Relaxed structures from a DFT study of the gas-phase reaction HfI4 + SiH3OH → Hf(OSiH3)I3 + HI; second reactant: a molecular model of a lone silanol, in its smallest model, surface modeled: silica

They can include metastable forms and fragments. Learned potentials proposed many of the starting structures.

A free molecule (3 H, 1 Hf, 3 I, 1 O and 1 Si atoms, singlet), relaxed in ωB97X-D3(BJ):
9
pbc="F F F"
Hf 0.582 -1.323 0.827
I 1.083 -0.535 3.319
I 2.819 -2.131 -0.365
I -1.248 -3.256 0.797
O -0.098 0.157 -0.131
Si -0.663 1.485 -0.938
H -2.095 1.276 -1.256
H 0.12 1.653 -2.185
H -0.5 2.675 -0.067

The reactants' complex (4 H, 1 Hf, 4 I, 1 O and 1 Si atoms, singlet), relaxed in ωB97X-D3(BJ):
11
pbc="F F F"
Hf 0.479 1.297 0.978
I -1.289 -0.208 2.326
I -0.199 3.202 -0.827
I 1.078 2.986 2.944
I 2.849 0.113 0.674
O -0.226 0.004 -0.779
H -0.373 0.551 -1.565
Si -0.529 -1.668 -0.897
H 0.341 -2.329 0.087
H -1.964 -1.92 -0.653
H -0.169 -2.028 -2.289
